Relaxed surfaces of PbIn2O5 (Cmcm)

Miller indices refer to the conventional cell with roughly a = 4.2 Å, b = 11.0 Å, c = 10.9 Å. A slab's termination, or an adsorbate's site, needn't be the most stable one. Unless it was free, the lattice is the bulk crystal's, which may come from another functional.

A (110) slab (12 In, 30 O and 6 Pb atoms), relaxed in r2SCAN+rVV10:
48
Lattice="5.793 0 0 0 10.7342 0 0 0 24.339" pbc="T T F"
O 1.611 6.205 7.214
O 1.611 9.897 7.214
O 2.29 2.684 7.576
Pb 2.63 8.051 7.723
In 3.063 0.684 7.956
In 3.063 4.683 7.956
O 4.079 6.582 8.142
O 4.079 9.519 8.142
O 5.043 1.188 8.375
O 5.043 4.179 8.375
In 0.174 6.074 8.838
In 0.174 10.027 8.838
Pb 0.604 2.684 8.97
O 1.126 8.051 9.31
O 1.705 0.78 9.564
O 1.705 4.587 9.564
O 5.687 6.209 11
O 5.687 9.892 11
O 0.536 2.684 11.218
Pb 1.064 8.051 11.523
In 1.505 0.693 11.685
In 1.505 4.674 11.685
O 2.418 6.571 12.071
O 2.418 9.531 12.071
O 3.437 1.204 12.268
O 3.437 4.163 12.268
In 4.351 6.06 12.654
In 4.351 10.041 12.654
Pb 4.792 2.684 12.816
O 5.32 8.051 13.121
O 0.169 0.842 13.339
O 0.169 4.525 13.339
O 4.151 6.147 14.775
O 4.151 9.954 14.775
O 4.73 2.684 15.029
Pb 5.252 8.051 15.369
In 5.682 0.707 15.501
In 5.682 4.66 15.501
O 0.813 6.555 15.964
O 0.813 9.547 15.964
O 1.777 1.215 16.197
O 1.777 4.152 16.197
In 2.793 6.051 16.383
In 2.793 10.05 16.383
Pb 3.226 2.684 16.616
O 3.565 8.051 16.763
O 4.244 0.838 17.125
O 4.244 4.529 17.125

A (100) slab (24 In, 60 O and 12 Pb atoms), relaxed in r2SCAN+rVV10:
96
Lattice="10.7342 0 0 0 10.8462 0 0 0 24.6051" pbc="T T F"
O 6.565 0.468 6.995
O 9.536 0.468 6.995
O 1.198 10.378 6.995
O 4.169 10.378 6.995
O 2.684 2.398 7.204
O 6.215 3.121 7.164
O 9.887 3.121 7.164
O 0.847 7.726 7.164
O 4.52 7.726 7.164
O 8.051 8.448 7.204
In 0.686 1.538 7.274
In 4.681 1.538 7.274
Pb 8.051 1.968 7.258
Pb 2.684 8.878 7.258
In 6.053 9.308 7.274
In 10.048 9.308 7.274
Pb 2.684 3.411 9.158
In 6.072 3.909 9.202
In 10.029 3.909 9.202
O 1.2 4.896 9.185
O 4.167 4.896 9.185
O 6.567 5.951 9.185
O 9.534 5.951 9.185
In 0.705 6.937 9.202
In 4.662 6.937 9.202
Pb 8.051 7.435 9.158
O 0.785 2.16 9.278
O 4.582 2.16 9.278
O 8.051 2.825 9.267
O 2.684 8.022 9.267
O 6.152 8.686 9.278
O 9.949 8.686 9.278
O 2.684 2.587 11.244
O 8.051 8.26 11.244
O 6.573 0.519 11.263
O 9.528 0.519 11.263
In 0.692 1.509 11.301
In 4.675 1.509 11.301
Pb 8.051 1.993 11.32
O 6.207 3.277 11.277
O 9.894 3.277 11.277
O 0.84 7.569 11.277
O 4.527 7.569 11.277
Pb 2.684 8.854 11.32
In 6.059 9.337 11.301
In 10.042 9.337 11.301
O 1.206 10.327 11.263
O 4.161 10.327 11.263
O 0.84 2.146 13.328
O 4.527 2.146 13.328
Pb 2.684 3.43 13.285
In 6.059 3.914 13.304
In 10.042 3.914 13.304
O 1.206 4.904 13.342
O 4.161 4.904 13.342
O 6.573 5.942 13.342
O 9.528 5.942 13.342
In 0.692 6.932 13.304
In 4.675 6.932 13.304
Pb 8.051 7.416 13.285
O 6.207 8.7 13.328
O 9.894 8.7 13.328
O 8.051 2.836 13.361
O 2.684 8.01 13.361
O 2.684 2.599 15.338
O 6.152 3.263 15.327
O 9.949 3.263 15.327
O 0.785 7.583 15.327
O 4.582 7.583 15.327
O 8.051 8.248 15.338
O 6.567 0.527 15.42
O 9.534 0.527 15.42
In 0.705 1.514 15.403
In 4.662 1.514 15.403
Pb 8.051 2.012 15.448
Pb 2.684 8.834 15.448
In 6.072 9.332 15.403
In 10.029 9.332 15.403
O 1.2 10.319 15.42
O 4.167 10.319 15.42
Pb 2.684 3.455 17.347
In 6.053 3.885 17.331
In 10.048 3.885 17.331
In 0.686 6.961 17.331
In 4.681 6.961 17.331
Pb 8.051 7.391 17.347
O 0.847 2.302 17.441
O 4.52 2.302 17.441
O 8.051 3.025 17.401
O 2.684 7.821 17.401
O 6.215 8.544 17.441
O 9.887 8.544 17.441
O 1.198 4.955 17.61
O 4.169 4.955 17.61
O 6.565 5.891 17.61
O 9.536 5.891 17.61
